Relaxed point defects in Cu2CdGeSeS3 (Cm)

Each is one defect in a periodic cell, named by the atoms that it adds and removes. Nearby atoms may have rearranged, and its site needn't be the most stable one. Unless it was free, the lattice is the bulk crystal's, which may come from another functional.

One Cu vacancy (Cd8Cu15Ge8S24Se8), relaxed in r2SCAN:
63
Lattice="-7.8716 -7.8621 0.0087 7.8716 -7.8621 -0.0087 -7.7562 0 10.6338" pbc="T T T"
Cu -3.933 -9.931 0.009
Cu -3.942 -5.77 0.038
Cu 3.944 -5.773 0.031
S -1.966 -13.995 1.134
S -5.929 -5.633 1.142
S -5.918 -9.995 1.176
S 1.963 -9.994 1.172
S -1.964 -9.654 1.167
S -1.971 -6.096 1.172
S 1.949 -5.692 1.169
S -1.973 -1.784 1.172
Cd -1.884 -11.869 2.488
Cd -5.888 -7.769 2.484
Ge 5.849 -7.836 2.543
Cd -1.91 -3.934 2.547
Ge 1.977 -11.797 2.555
Ge -2.008 -7.879 2.573
Cd 2.012 -7.848 2.552
Ge 1.952 -3.91 2.571
Se -4.045 -11.787 4.042
S 0.201 -11.783 3.971
Se -8.023 -7.867 4.045
S -3.785 -7.862 3.971
S 4.109 -7.866 3.994
S 0.193 -3.931 3.993
Se -0.152 -7.854 4.064
Se -4.055 -3.922 4.075
Cu -3.881 -13.863 5.317
Cu -7.806 -9.935 5.325
Cu 0.061 -9.941 5.315
Cu -3.88 -9.711 5.314
Cu -3.873 -6.016 5.318
Cu -7.812 -5.784 5.299
Cu 0.061 -5.778 5.342
Cu -3.861 -1.85 5.331
S -5.847 -13.955 6.502
S -9.78 -10.006 6.504
S -1.92 -9.991 6.488
S -5.851 -9.669 6.504
S -5.86 -6.099 6.48
S -9.787 -5.694 6.483
S -1.926 -5.688 6.497
S -5.845 -1.785 6.481
Cd -5.884 -11.816 7.939
Ge -1.952 -11.776 7.88
Ge -5.863 -7.878 7.888
Ge 1.975 -7.883 7.9
Cd -9.722 -7.848 7.873
Cd -1.786 -7.835 7.906
Cd -5.805 -3.937 7.859
Ge -1.912 -3.91 7.923
S -3.708 -11.79 9.298
S -7.618 -7.882 9.313
S 0.286 -7.811 9.32
S -3.713 -3.927 9.302
Se -11.878 -7.852 9.376
Se -4.003 -7.847 9.362
Se -7.965 -3.93 9.375
Se -8.006 -11.919 9.454
Cu -3.818 -9.928 10.625
Cu -7.75 -9.795 10.577
Cu -7.755 -6.017 10.629
Cu -7.751 -1.819 10.603
